Relaxed structures from a DFT study of these cases:
- a 2-atom W cluster on a free monolayer of MoS2, with one top S in 16 missing
- a single W adatom on a free monolayer of MoS2, with one top S in 16 missing
- a 3-atom W cluster on a free monolayer of MoS2, with one top S in 16 missing
- a 4-atom W cluster on a free monolayer of MoS2, with one top S in 16 missing
- a 5-atom W cluster on a free monolayer of MoS2, with one top S in 16 missing
- a 6-atom W cluster on a free monolayer of MoS2, with one top S in 16 missing

They can include metastable forms and reference structures, such as a clean host or a free molecule. Learned potentials proposed many of the starting structures, and made any amorphous part.

A slab (Mo16S31W, net moment 2 μB), relaxed in r2SCAN+rVV10 with the first atom held:
48
Lattice="12.6927 0 0 -6.3464 10.9922 0 0 0 21.7" pbc="T T F"
S 1.587 0.916 2.052
S 11.094 0.974 2.006
S 4.717 6.345 2.046
S 3.079 9.082 2.005
S 6.342 9.122 1.951
S 4.753 0.881 2.112
S 7.921 0.882 2.108
S 3.164 3.626 2.097
S 6.338 3.627 2.113
S 9.489 3.639 2.115
S -0.019 3.665 2.08
S -1.607 6.382 2.1
S 1.539 6.365 2.079
S 7.937 6.37 2.069
S -3.175 9.122 2.074
S -0.03 9.139 2.113
Mo 4.736 10.047 3.442
Mo 0.003 1.814 3.606
Mo 1.571 4.548 3.646
Mo -3.199 7.305 3.642
Mo 3.152 7.274 3.603
Mo 6.301 7.323 3.559
Mo -4.817 10.05 3.57
Mo 1.585 10.034 3.649
Mo 3.159 1.798 3.651
Mo 6.338 1.797 3.67
Mo 9.521 1.791 3.65
Mo 4.745 4.547 3.651
Mo -1.606 4.551 3.659
Mo 7.908 4.563 3.666
Mo -0.021 7.298 3.657
Mo -1.618 10.046 3.666
S 11.188 0.78 5.148
S 3.289 9.094 5.149
S 1.532 0.831 5.176
S 4.737 0.884 5.222
S 7.939 0.872 5.213
S -0.012 3.622 5.193
S 3.155 3.632 5.209
S 6.327 3.64 5.221
S 9.505 3.628 5.215
S -1.617 6.39 5.208
S 1.581 6.382 5.191
S 4.769 6.444 5.174
S 7.863 6.467 5.186
S -3.285 9.134 5.188
S -0.011 9.129 5.214
W 6.03 9.257 5.411

A slab (Mo16S31W, net moment 2 μB), relaxed in r2SCAN+rVV10 with the first atom held:
48
Lattice="12.6927 0 0 -6.3464 10.9922 0 0 0 21.7" pbc="T T F"
S 1.587 0.916 2.052
S 6.332 9.176 1.923
S 11.123 1.028 1.955
S 0.015 3.708 2.043
S 9.524 3.693 2.042
S -1.564 6.442 2.045
S 4.692 6.378 1.979
S 8.016 6.409 1.956
S 3.09 9.155 1.981
S 4.745 0.932 2.078
S 7.918 0.936 2.054
S 3.17 3.657 2.07
S 6.335 3.678 2.054
S 1.568 6.426 2.054
S -3.193 9.197 2.053
S -0.027 9.199 2.072
Mo 6.342 7.302 3.425
Mo 4.717 10.123 3.426
Mo 3.157 1.832 3.63
Mo 0.01 1.864 3.58
Mo 6.341 1.853 3.62
Mo 9.53 1.859 3.583
Mo -1.581 4.609 3.601
Mo 1.59 4.601 3.617
Mo 4.753 4.6 3.607
Mo 7.939 4.615 3.583
Mo -3.163 7.359 3.582
Mo 0 7.358 3.617
Mo 3.172 7.351 3.575
Mo -4.847 10.051 3.585
Mo -1.615 10.1 3.631
Mo 1.582 10.098 3.608
S 11.151 0.883 5.092
S 9.52 3.69 5.148
S 4.807 6.534 5.15
S 7.904 6.506 5.095
S 1.526 0.868 5.158
S 4.749 0.935 5.188
S 7.949 0.945 5.155
S -0.001 3.682 5.157
S 3.172 3.681 5.176
S 6.357 3.701 5.154
S -1.593 6.441 5.158
S 1.6 6.444 5.156
S -3.267 9.17 5.159
S -0.006 9.188 5.177
S 3.284 9.174 5.154
W 5.821 8.886 5.327

A slab (Mo16S31W, net moment 2 μB), relaxed in r2SCAN+rVV10 with the first atom held:
48
Lattice="12.6927 0 0 -6.3464 10.9922 0 0 0 21.7" pbc="T T F"
S 1.587 0.916 2.052
S 11.091 0.974 2.007
S 3.078 9.077 2.005
S 6.341 9.12 1.958
S 4.752 0.88 2.115
S 7.92 0.881 2.112
S 3.161 3.628 2.098
S 6.336 3.624 2.116
S 9.484 3.638 2.119
S -0.024 3.666 2.081
S -1.614 6.383 2.107
S 1.534 6.365 2.081
S 4.724 6.35 2.055
S 7.926 6.374 2.082
S -3.178 9.115 2.077
S -0.033 9.137 2.117
Mo 4.732 10.048 3.441
Mo 0.002 1.816 3.606
Mo 1.565 4.548 3.648
Mo 3.148 7.269 3.606
Mo 6.298 7.331 3.578
Mo -4.819 10.054 3.57
Mo 3.157 1.798 3.651
Mo 6.336 1.794 3.675
Mo 9.518 1.791 3.653
Mo 4.743 4.546 3.652
Mo -1.611 4.551 3.661
Mo 7.904 4.562 3.671
Mo -3.207 7.303 3.651
Mo -0.026 7.296 3.66
Mo -1.623 10.044 3.669
Mo 1.584 10.032 3.651
S 3.294 9.091 5.146
S 1.532 0.838 5.177
S 11.191 0.778 5.151
S 4.734 0.881 5.222
S 7.94 0.868 5.215
S -0.016 3.623 5.195
S 3.153 3.632 5.208
S 6.325 3.638 5.223
S 9.503 3.625 5.218
S -1.619 6.386 5.213
S 1.575 6.38 5.195
S 4.759 6.43 5.177
S 7.858 6.461 5.197
S -3.291 9.134 5.194
S -0.013 9.128 5.216
W 6.043 9.32 5.417

A slab (Mo16S31W, net moment 2 μB), relaxed in PBEsol with the first atom held:
48
Lattice="12.6927 0 0 -6.3464 10.9922 0 0 0 21.7" pbc="T T F"
S 1.587 0.916 2.052
S 11.125 1.047 1.942
S 8.029 6.408 1.942
S 6.33 9.18 1.918
S 7.914 0.938 2.049
S 0.018 3.713 2.037
S 6.33 3.681 2.049
S 9.528 3.699 2.03
S -1.561 6.448 2.037
S 1.568 6.431 2.05
S 4.684 6.375 1.97
S 3.078 9.157 1.97
S 4.74 0.934 2.075
S 3.171 3.658 2.068
S -3.199 9.205 2.051
S -0.032 9.205 2.068
Mo 6.346 7.291 3.401
Mo 4.702 10.139 3.4
Mo 3.154 1.835 3.622
Mo 0.009 1.87 3.567
Mo 6.337 1.857 3.606
Mo 9.53 1.866 3.564
Mo -1.579 4.614 3.584
Mo 1.592 4.606 3.605
Mo 4.752 4.606 3.597
Mo 7.942 4.617 3.564
Mo -3.162 7.361 3.567
Mo 0 7.364 3.605
Mo 3.173 7.357 3.561
Mo -4.853 10.052 3.577
Mo -1.62 10.103 3.621
Mo 1.579 10.101 3.597
S 1.519 0.87 5.14
S 11.146 0.891 5.066
S 7.95 0.952 5.131
S -0.002 3.688 5.135
S 6.36 3.705 5.131
S 9.521 3.694 5.122
S -1.593 6.443 5.135
S 1.6 6.45 5.134
S 4.809 6.547 5.129
S 7.906 6.504 5.066
S -3.273 9.169 5.14
S 3.288 9.18 5.129
S 4.748 0.939 5.17
S 3.171 3.685 5.157
S -0.009 9.193 5.157
W 5.787 8.869 5.274

A slab (Mo16S31W, net moment 2 μB), relaxed in rev-vdW-DF2 with the first atom held:
48
Lattice="12.6927 0 0 -6.3464 10.9922 0 0 0 21.7" pbc="T T F"
S 1.587 0.916 2.052
S 6.33 9.174 1.921
S 11.122 1.024 1.958
S 0.014 3.705 2.043
S 9.523 3.69 2.044
S -1.565 6.439 2.043
S 4.693 6.377 1.978
S 8.015 6.407 1.958
S 3.09 9.155 1.978
S 4.746 0.931 2.078
S 7.919 0.934 2.056
S 3.171 3.656 2.07
S 6.335 3.677 2.056
S 1.566 6.423 2.051
S -3.192 9.196 2.052
S -0.028 9.198 2.071
Mo 6.342 7.304 3.44
Mo 4.718 10.12 3.441
Mo 3.157 1.831 3.641
Mo 0.009 1.863 3.592
Mo 6.34 1.852 3.633
Mo 9.531 1.856 3.597
Mo -1.581 4.606 3.612
Mo 1.59 4.6 3.627
Mo 4.752 4.601 3.619
Mo 7.939 4.614 3.597
Mo 3.171 7.35 3.582
Mo -3.162 7.356 3.593
Mo -0.001 7.356 3.627
Mo -4.848 10.048 3.595
Mo -1.615 10.098 3.642
Mo 1.582 10.094 3.62
S 11.153 0.881 5.12
S 7.905 6.506 5.121
S 1.524 0.864 5.18
S 4.748 0.933 5.212
S 7.949 0.941 5.179
S -0.001 3.68 5.18
S 3.172 3.68 5.198
S 6.356 3.7 5.179
S 9.52 3.688 5.173
S -1.593 6.438 5.18
S 1.599 6.442 5.176
S 4.805 6.539 5.172
S -3.269 9.167 5.181
S -0.006 9.186 5.199
S 3.286 9.17 5.173
W 5.847 8.895 5.347

A slab (Mo16S31W2), relaxed in r2SCAN+rVV10 with the first atom held:
49
Lattice="12.6927 0 0 -6.3464 10.9922 0 0 0 21.7" pbc="T T F"
S 1.587 0.916 2.052
S 1.578 6.42 2.044
S 4.748 6.394 2.002
S 7.932 6.396 2.002
S -3.207 9.193 2.039
S 3.186 9.187 2.034
S 6.334 9.161 1.982
S 4.757 0.921 2.073
S 7.928 0.923 2.077
S 11.093 0.914 2.052
S -0.012 3.663 2.072
S 3.176 3.659 2.054
S 6.341 3.659 2.063
S 9.509 3.664 2.061
S -1.595 6.417 2.051
S -0.007 9.176 2.066
Mo 6.341 7.337 3.502
Mo 0 1.821 3.609
Mo 3.172 1.838 3.621
Mo 6.34 1.837 3.629
Mo 9.514 1.848 3.628
Mo -1.61 4.588 3.621
Mo 1.596 4.587 3.599
Mo 4.759 4.593 3.607
Mo 7.921 4.593 3.608
Mo -3.207 7.342 3.581
Mo -0.007 7.335 3.609
Mo 3.192 7.338 3.578
Mo -4.851 10.074 3.562
Mo -1.608 10.084 3.618
Mo 1.596 10.082 3.619
Mo 4.831 10.069 3.562
S 1.602 6.432 5.146
S 4.801 6.484 5.124
S 7.88 6.483 5.128
S -3.275 9.159 5.132
S 3.253 9.15 5.13
S 1.583 0.846 5.194
S 11.11 0.849 5.165
S 4.752 0.915 5.181
S 7.926 0.916 5.184
S -0.006 3.723 5.209
S 3.173 3.68 5.173
S 6.338 3.685 5.174
S 9.5 3.685 5.182
S -1.62 6.445 5.153
S -0.009 9.159 5.17
W -0.189 1.835 6.761
W 11.18 2.32 8.467

A slab (Mo16S31W2, net moment 2 μB), relaxed in r2SCAN+rVV10 with the first atom held:
49
Lattice="12.6927 0 0 -6.3464 10.9922 0 0 0 21.7" pbc="T T F"
S 1.587 0.916 2.052
S -3.13 9.045 2.01
S 3.096 9.045 2.01
S 6.33 9.106 2.033
S 4.748 0.889 2.096
S 7.912 0.889 2.096
S 11.072 0.917 2.051
S -0.017 3.599 2.11
S 3.183 3.614 2.129
S 6.33 3.636 2.13
S 9.476 3.614 2.129
S -1.589 6.314 2.081
S 1.556 6.314 2.081
S 4.757 6.37 2.13
S 7.902 6.37 2.13
S -0.017 9.088 2.061
Mo -4.712 10.027 3.511
Mo 4.679 10.028 3.511
Mo -0.017 1.751 3.64
Mo -3.15 7.266 3.635
Mo -0.017 7.256 3.633
Mo 3.117 7.266 3.635
Mo -1.592 10.014 3.61
Mo 1.558 10.014 3.61
Mo 3.16 1.768 3.667
Mo 6.33 1.789 3.669
Mo 9.499 1.768 3.667
Mo -1.604 4.51 3.667
Mo 1.57 4.51 3.667
Mo 4.758 4.541 3.693
Mo 7.902 4.541 3.693
Mo 6.33 7.365 3.668
S -3.202 9.102 5.143
S 3.169 9.102 5.143
S 1.528 0.763 5.215
S 4.749 0.836 5.2
S 7.91 0.836 5.2
S 11.131 0.763 5.215
S -0.017 3.575 5.21
S 3.156 3.599 5.23
S 9.503 3.599 5.231
S -1.584 6.35 5.206
S 1.551 6.35 5.206
S 4.718 6.454 5.235
S 7.941 6.454 5.236
S -0.017 9.1 5.177
S 6.33 3.616 5.255
W 6.329 9.63 5.514
W 6.33 7.607 6.543

A slab (Mo16S31W2), relaxed in r2SCAN+rVV10 with the first atom held:
49
Lattice="12.6927 0 0 -6.3464 10.9922 0 0 0 21.7" pbc="T T F"
S 1.587 0.916 2.052
S 6.332 9.152 2.009
S 4.741 0.919 2.109
S 7.905 0.923 2.107
S 11.074 0.906 2.055
S -0.018 3.678 2.078
S 3.162 3.664 2.125
S 6.321 3.665 2.135
S 9.491 3.664 2.093
S -1.605 6.426 2.08
S 1.567 6.422 2.084
S 4.746 6.391 2.07
S 7.914 6.406 2.053
S -3.198 9.182 2.062
S -0.021 9.176 2.096
S 3.165 9.186 2.062
Mo -0.017 1.819 3.61
Mo 9.507 1.826 3.648
Mo -1.61 4.589 3.636
Mo -0.02 7.34 3.642
Mo -3.207 7.351 3.618
Mo 3.169 7.353 3.616
Mo 6.328 7.356 3.566
Mo -4.841 10.086 3.569
Mo 1.578 10.082 3.648
Mo 4.807 10.066 3.575
Mo 3.148 1.813 3.657
Mo 6.319 1.823 3.67
Mo 1.557 4.594 3.651
Mo 4.739 4.594 3.667
Mo 7.921 4.599 3.657
Mo -1.619 10.08 3.653
S 1.505 0.853 5.181
S 4.727 0.902 5.225
S 7.931 0.907 5.213
S 11.142 0.858 5.17
S -0.036 3.653 5.179
S 9.519 3.669 5.2
S -1.621 6.431 5.183
S 1.582 6.44 5.187
S 4.8 6.548 5.201
S 7.886 6.49 5.165
S -3.288 9.172 5.164
S -0.019 9.162 5.205
S 3.238 9.18 5.168
S 3.094 3.652 5.252
S 6.378 3.661 5.266
W 4.739 4.782 6.734
W 4.88 5.675 8.761

A slab (Mo16S31W2), relaxed in r2SCAN+rVV10 with the first atom held:
49
Lattice="12.6927 0 0 -6.3464 10.9922 0 0 0 21.7" pbc="T T F"
S 1.587 0.916 2.052
S 6.437 9.166 1.844
S 11.112 0.946 1.902
S 9.571 3.775 1.926
S 7.981 6.431 1.921
S 3.164 9.155 1.937
S 7.889 0.919 1.972
S 6.343 3.671 2.017
S 1.625 6.414 2.048
S 4.763 6.405 1.968
S -1.528 6.461 2.003
S -3.154 9.227 2.009
S 0.019 9.196 2.046
S 4.757 0.954 2.072
S 0.02 3.657 2.056
S 3.178 3.662 2.054
Mo 9.497 1.901 3.417
Mo 6.406 7.366 3.419
Mo 4.846 10.065 3.354
Mo 7.954 4.624 3.515
Mo -3.158 7.365 3.526
Mo -4.832 10.034 3.525
Mo -0.076 1.774 3.575
Mo 3.171 1.861 3.631
Mo 6.377 1.862 3.595
Mo -1.58 4.624 3.561
Mo 1.623 4.582 3.612
Mo 4.781 4.607 3.581
Mo 0.039 7.359 3.589
Mo 3.241 7.372 3.555
Mo -1.573 10.11 3.606
Mo 1.649 10.106 3.558
S 1.498 0.832 5.144
S 8.072 0.938 5.139
S -0.035 3.632 5.138
S 6.393 3.72 5.116
S 9.537 3.677 5.058
S -1.583 6.46 5.109
S 1.65 6.457 5.128
S 4.871 6.521 5.07
S 7.924 6.499 5.057
S -3.241 9.16 5.102
S 0.058 9.196 5.138
S 3.367 9.274 5.108
S 4.788 0.943 5.164
S 3.202 3.697 5.178
W 10.635 0.604 5.405
W -0.278 1.643 6.513
S 10.947 0.725 7.906

A slab (Mo16S31W2), relaxed in r2SCAN+rVV10 with the first atom held:
49
Lattice="12.6927 0 0 -6.3464 10.9922 0 0 0 21.7" pbc="T T F"
S 1.587 0.916 2.052
S 6.38 9.074 1.928
S 11.099 0.922 2.024
S -3.172 9.105 2.006
S -0.077 9.055 2.011
S 3.143 9.136 1.989
S 4.745 0.912 2.102
S 7.902 0.949 2.058
S 0.009 3.627 2.134
S 9.492 3.624 2.133
S 3.17 3.658 2.14
S -1.607 6.333 2.09
S 1.595 6.395 2.143
S 4.753 6.407 2.137
S 7.877 6.358 2.095
S 6.305 3.644 2.158
Mo 4.811 10.002 3.44
Mo -4.769 10.007 3.502
Mo 1.506 10.058 3.503
Mo -0.01 1.748 3.641
Mo 9.519 1.758 3.646
Mo -3.205 7.292 3.612
Mo -0.043 7.297 3.648
Mo 6.335 7.407 3.61
Mo -1.621 10.031 3.6
Mo 3.154 1.798 3.666
Mo 6.328 1.787 3.68
Mo -1.6 4.527 3.676
Mo 1.596 4.544 3.698
Mo 7.904 4.547 3.692
Mo 4.727 4.565 3.717
Mo 3.179 7.419 3.661
S -3.262 9.123 5.14
S -0.011 9.136 5.144
S 11.099 0.684 5.197
S 1.541 0.764 5.156
S 4.728 0.844 5.201
S 7.976 0.782 5.226
S -0.013 3.583 5.215
S 6.33 3.622 5.25
S 9.51 3.592 5.226
S -1.635 6.382 5.196
S 1.59 6.457 5.225
S 4.78 6.527 5.231
S 7.891 6.467 5.186
S 3.151 3.619 5.264
W 3.197 9.723 5.489
W 3.187 7.66 6.598
S 3.243 9.394 7.986

A slab (Mo16S31W2, net moment 2 μB), relaxed in PBEsol with the first atom held:
49
Lattice="12.6927 0 0 -6.3464 10.9922 0 0 0 21.7" pbc="T T F"
S 1.587 0.916 2.052
S -3.127 9.034 2.012
S 3.083 9.034 2.012
S 6.325 9.095 2.031
S 4.743 0.885 2.104
S 7.906 0.885 2.104
S 11.062 0.916 2.051
S -0.022 3.592 2.114
S 3.183 3.607 2.137
S 6.325 3.632 2.138
S 9.467 3.607 2.137
S -1.593 6.304 2.084
S 1.549 6.304 2.084
S 4.754 6.365 2.136
S 7.896 6.365 2.136
S -0.022 9.08 2.066
Mo -4.713 10.022 3.497
Mo 4.669 10.022 3.496
Mo -0.022 1.741 3.632
Mo -0.022 7.248 3.629
Mo -3.152 7.259 3.632
Mo 3.109 7.259 3.632
Mo -1.596 10.005 3.607
Mo 1.553 10.005 3.607
Mo 3.154 1.762 3.668
Mo 6.325 1.784 3.669
Mo 9.495 1.762 3.667
Mo -1.609 4.502 3.663
Mo 1.566 4.502 3.663
Mo 4.754 4.539 3.694
Mo 7.896 4.539 3.694
Mo 6.325 7.357 3.661
S -3.213 9.095 5.13
S 3.169 9.095 5.13
S 1.518 0.75 5.197
S 4.745 0.827 5.19
S 7.905 0.827 5.19
S 11.131 0.75 5.197
S -0.022 3.564 5.196
S 3.151 3.594 5.221
S 6.325 3.611 5.247
S 9.498 3.594 5.221
S -1.587 6.343 5.195
S 1.544 6.343 5.195
S 4.71 6.461 5.232
S 7.94 6.461 5.232
S -0.022 9.092 5.167
W 6.324 9.634 5.48
W 6.325 7.596 6.5

A slab (Mo16S31W2, net moment 2 μB), relaxed in rev-vdW-DF2 with the first atom held:
49
Lattice="12.6927 0 0 -6.3464 10.9922 0 0 0 21.7" pbc="T T F"
S 1.587 0.916 2.052
S -3.132 9.049 2.015
S 3.099 9.05 2.014
S 6.33 9.104 2.038
S 4.748 0.89 2.098
S 7.912 0.89 2.098
S 11.073 0.917 2.051
S -0.016 3.603 2.11
S 3.184 3.616 2.129
S 6.33 3.637 2.129
S 9.476 3.616 2.129
S -1.59 6.318 2.082
S 1.557 6.318 2.082
S 4.761 6.375 2.135
S 7.898 6.375 2.135
S -0.016 9.091 2.064
Mo -4.716 10.029 3.527
Mo 4.683 10.03 3.526
Mo -0.016 1.753 3.65
Mo -0.016 7.259 3.646
Mo -1.593 10.016 3.625
Mo 1.56 10.016 3.625
Mo 3.159 1.769 3.68
Mo 6.33 1.791 3.681
Mo 9.501 1.77 3.679
Mo -1.605 4.513 3.678
Mo 1.572 4.513 3.678
Mo 4.759 4.543 3.705
Mo 7.901 4.543 3.705
Mo -3.15 7.27 3.65
Mo 3.118 7.27 3.65
Mo 6.33 7.363 3.686
S 1.527 0.772 5.239
S 4.749 0.839 5.225
S 7.911 0.839 5.225
S 11.132 0.772 5.238
S -0.016 3.579 5.231
S -1.583 6.353 5.232
S 1.55 6.353 5.232
S -3.206 9.105 5.172
S -0.016 9.103 5.204
S 3.173 9.105 5.172
S 3.156 3.601 5.254
S 6.33 3.617 5.278
S 9.504 3.601 5.254
S 4.708 6.451 5.272
S 7.952 6.451 5.272
W 6.33 9.627 5.538
W 6.33 7.586 6.568

A slab (Mo16S31W2), relaxed in PBEsol with the first atom held:
49
Lattice="12.6927 0 0 -6.3464 10.9922 0 0 0 21.7" pbc="T T F"
S 1.587 0.916 2.052
S 11.068 0.917 2.045
S 3.156 9.197 2.05
S 6.325 9.161 2.021
S 4.736 0.932 2.103
S 7.9 0.937 2.096
S -0.017 3.685 2.07
S 3.169 3.68 2.13
S 6.311 3.685 2.139
S 9.486 3.678 2.082
S -1.607 6.437 2.071
S 1.571 6.433 2.079
S 4.758 6.402 2.086
S 7.903 6.422 2.053
S -3.203 9.197 2.057
S -0.027 9.187 2.085
Mo -0.021 1.823 3.593
Mo 3.146 1.822 3.648
Mo 9.503 1.841 3.628
Mo -1.612 4.598 3.615
Mo 1.556 4.608 3.635
Mo 7.921 4.617 3.643
Mo -3.211 7.361 3.604
Mo -0.02 7.351 3.625
Mo 3.173 7.369 3.602
Mo 6.34 7.369 3.575
Mo -4.831 10.078 3.567
Mo -1.621 10.09 3.639
Mo 1.571 10.093 3.628
Mo 4.778 10.078 3.559
Mo 6.316 1.834 3.656
Mo 4.738 4.608 3.676
S 11.129 0.872 5.141
S -3.277 9.176 5.148
S 3.22 9.194 5.146
S 1.504 0.859 5.154
S 4.727 0.913 5.203
S 7.928 0.917 5.186
S -0.039 3.66 5.152
S 3.082 3.656 5.237
S 9.52 3.68 5.174
S -1.62 6.438 5.156
S 1.587 6.452 5.164
S 7.894 6.494 5.155
S 4.804 6.581 5.222
S -0.02 9.172 5.179
S 6.386 3.663 5.254
W 4.742 4.722 6.679
W 4.952 5.269 8.75

A slab (Mo16S31W2), relaxed in rev-vdW-DF2 with the first atom held:
49
Lattice="12.6927 0 0 -6.3464 10.9922 0 0 0 21.7" pbc="T T F"
S 1.587 0.916 2.052
S 11.072 0.918 2.045
S 7.907 6.421 2.048
S 3.157 9.194 2.048
S 6.326 9.161 2.003
S 4.74 0.931 2.103
S 7.903 0.936 2.097
S -0.015 3.683 2.07
S 3.17 3.678 2.127
S 6.315 3.683 2.136
S 9.489 3.676 2.083
S -1.602 6.434 2.071
S 1.572 6.432 2.077
S 4.758 6.403 2.081
S -3.2 9.195 2.056
S -0.024 9.186 2.087
Mo -0.018 1.823 3.614
Mo 9.505 1.839 3.649
Mo -1.609 4.597 3.636
Mo -3.207 7.359 3.621
Mo -0.018 7.35 3.645
Mo 3.175 7.368 3.619
Mo 6.345 7.376 3.585
Mo -4.836 10.071 3.581
Mo 1.575 10.092 3.649
Mo 4.787 10.071 3.572
Mo 3.149 1.82 3.666
Mo 6.318 1.833 3.676
Mo 1.558 4.607 3.653
Mo 4.741 4.608 3.691
Mo 7.923 4.617 3.66
Mo -1.62 10.09 3.659
S 1.505 0.852 5.192
S 4.728 0.913 5.243
S 7.93 0.916 5.227
S 11.134 0.865 5.178
S -0.035 3.661 5.193
S 9.52 3.68 5.214
S -1.618 6.438 5.196
S 1.589 6.451 5.202
S 7.896 6.499 5.19
S -3.28 9.174 5.185
S -0.019 9.171 5.219
S 3.229 9.191 5.184
S 3.086 3.655 5.271
S 6.387 3.666 5.287
S 4.811 6.581 5.255
W 4.744 4.729 6.762
W 4.96 5.307 8.83

A slab (Mo16S31W3, net moment 2 μB), relaxed in r2SCAN+rVV10 with the first atom held:
50
Lattice="12.6927 0 0 -6.3464 10.9922 0 0 0 21.7" pbc="T T F"
S 1.587 0.916 2.052
S 11.112 1.072 1.88
S 3.059 9.107 1.88
S 4.731 0.951 2.021
S 7.894 0.959 1.968
S 0 3.709 2.013
S 3.169 3.687 2.041
S 6.319 3.702 2.021
S 9.488 3.725 1.994
S -1.609 6.445 2.011
S 1.565 6.42 2.013
S -0.051 9.187 1.994
S 6.345 9.181 1.994
S 4.776 6.442 2.051
S 7.904 6.473 2.06
S -3.223 9.185 2.06
Mo 4.634 10.169 3.279
Mo -0.005 1.866 3.549
Mo 9.501 1.865 3.51
Mo 3.159 7.346 3.549
Mo 1.567 10.106 3.51
Mo 3.168 1.854 3.598
Mo 6.33 1.862 3.567
Mo -1.603 4.609 3.562
Mo 1.575 4.607 3.582
Mo 4.755 4.604 3.598
Mo 7.906 4.598 3.572
Mo -3.184 7.354 3.593
Mo -0.016 7.359 3.562
Mo 6.324 7.408 3.622
Mo -4.823 10.085 3.623
Mo -1.598 10.121 3.572
S 11.109 0.874 5.041
S 3.228 9.209 5.041
S 4.759 0.945 5.143
S 7.937 0.934 5.079
S -0.021 3.688 5.117
S 6.338 3.68 5.143
S 9.507 3.661 5.103
S -1.578 6.427 5.129
S 1.573 6.449 5.118
S 0.014 9.203 5.103
S 1.548 0.92 5.177
S 3.158 3.693 5.152
S 7.97 6.419 5.198
S 4.754 6.474 5.177
S -3.143 9.155 5.199
W 5.772 9.513 5.531
W 6.673 7.631 6.722
W -4.841 9.671 6.722

A slab (Mo16S31W3), relaxed in r2SCAN+rVV10 with the first atom held:
50
Lattice="12.6927 0 0 -6.3464 10.9922 0 0 0 21.7" pbc="T T F"
S 1.587 0.916 2.052
S -3.054 8.954 2.052
S 6.355 9.027 2.128
S 4.791 0.797 2.154
S 7.958 0.788 2.195
S 11.108 0.777 2.194
S 6.367 3.544 2.194
S 9.528 3.531 2.205
S 0.007 3.555 2.184
S 3.204 3.561 2.177
S -1.559 6.266 2.184
S 1.605 6.285 2.186
S 4.78 6.308 2.222
S 7.933 6.278 2.193
S 0.046 9.032 2.177
S 3.212 9.025 2.222
Mo -4.64 10.007 3.445
Mo 0.003 1.708 3.711
Mo 3.186 1.703 3.696
Mo 6.361 1.703 3.741
Mo 1.604 4.453 3.742
Mo -3.161 7.188 3.712
Mo 0.018 7.201 3.742
Mo -1.573 9.946 3.695
Mo 9.532 1.703 3.763
Mo 4.78 4.444 3.75
Mo 7.947 4.449 3.761
Mo -1.573 4.45 3.751
Mo 3.176 7.192 3.766
Mo 6.391 7.252 3.754
Mo 4.836 9.947 3.755
Mo 1.598 9.956 3.751
S 1.566 0.693 5.213
S -3.258 9.049 5.214
S 4.757 0.776 5.261
S 7.938 0.791 5.309
S 11.142 0.768 5.325
S 0.02 3.525 5.288
S 3.184 3.505 5.286
S 6.36 3.526 5.308
S 9.538 3.538 5.319
S -1.578 6.293 5.288
S 1.581 6.272 5.313
S 4.76 6.299 5.325
S 7.941 6.31 5.325
S -0.014 9.043 5.286
S 3.195 9.011 5.325
W 6.849 9.309 5.668
W 5.969 7.489 7.022
W 4.831 9.473 7.019

A slab (Mo16S31W3), relaxed in r2SCAN+rVV10 with the first atom held:
50
Lattice="12.6927 0 0 -6.3464 10.9922 0 0 0 21.7" pbc="T T F"
S 1.587 0.916 2.052
S 11.107 1.053 1.923
S 3.07 9.118 1.923
S 7.914 0.945 2.025
S -0.015 3.716 2.037
S 1.549 6.426 2.037
S 6.351 9.175 2.038
S 4.746 0.939 2.059
S 3.164 3.687 2.053
S 6.335 3.691 2.059
S 9.492 3.706 2.052
S 4.775 6.438 2.052
S -1.631 6.456 2.083
S 7.914 6.454 2.118
S -3.204 9.182 2.119
S -0.035 9.19 2.052
Mo 4.659 10.152 3.339
Mo 9.514 1.844 3.57
Mo 0.004 1.866 3.562
Mo 3.16 1.856 3.61
Mo 6.339 1.854 3.607
Mo -1.602 4.606 3.613
Mo 1.569 4.608 3.6
Mo 4.748 4.606 3.61
Mo 7.911 4.577 3.629
Mo 3.161 7.334 3.562
Mo -0.015 7.356 3.613
Mo -1.579 10.124 3.629
Mo 1.589 10.101 3.57
Mo -3.189 7.355 3.671
Mo 6.303 7.393 3.655
Mo -4.822 10.108 3.655
S 11.165 0.833 5.083
S 7.945 0.927 5.138
S -0.01 3.677 5.145
S 1.586 6.441 5.145
S 3.29 9.177 5.083
S 1.542 0.942 5.175
S 4.756 0.966 5.173
S 9.52 3.644 5.157
S 3.152 3.694 5.164
S 6.317 3.669 5.173
S -1.577 6.424 5.189
S 7.886 6.383 5.209
S 4.73 6.464 5.175
S -3.156 9.242 5.209
S 0.033 9.196 5.157
W 5.79 9.499 5.672
W 7.728 8.38 6.547
W 6.323 9.191 8.053

A slab (Mo16S31W3), relaxed in r2SCAN+rVV10 with the first atom held:
50
Lattice="12.6927 0 0 -6.3464 10.9922 0 0 0 21.7" pbc="T T F"
S 1.587 0.916 2.052
S 10.973 0.948 2.173
S 4.85 0.958 2.216
S 7.916 0.979 2.326
S 0.007 3.814 2.277
S 3.143 3.811 2.29
S 7.894 6.485 2.346
S -3.197 9.235 2.292
S 3.175 9.233 2.313
S 6.324 9.206 2.26
S 6.327 3.77 2.36
S 9.502 3.772 2.353
S -1.607 6.479 2.375
S 1.575 6.471 2.424
S 4.772 6.465 2.351
S -0.028 9.229 2.354
Mo -0.01 1.867 3.558
Mo 3.154 1.884 3.591
Mo -4.83 10.175 3.753
Mo 4.818 10.178 3.787
Mo 6.341 1.93 3.862
Mo 9.501 1.923 3.851
Mo -1.566 4.608 3.913
Mo 4.711 4.622 3.919
Mo 7.913 4.671 3.926
Mo -3.223 7.425 3.894
Mo -0.066 7.43 3.925
Mo 3.238 7.438 3.901
Mo 6.33 7.445 3.866
Mo -1.643 10.186 3.871
Mo 1.583 10.153 3.893
Mo 1.57 4.537 3.978
S 11.225 1.094 5.318
S 7.927 1.004 5.42
S 1.53 1.137 5.361
S 4.642 1.147 5.353
S 1.591 6.546 5.407
S 4.782 6.507 5.448
S 7.883 6.56 5.448
S -3.314 9.298 5.391
S 3.292 9.298 5.41
S 6.297 3.727 5.473
S 9.549 3.717 5.469
S -1.629 6.463 5.46
S -0.054 9.289 5.451
W 0.192 3.094 5.872
W 2.91 3.089 5.894
W 1.551 4.9 7.018
S -0.339 4.057 7.96
S 3.44 4.069 7.97
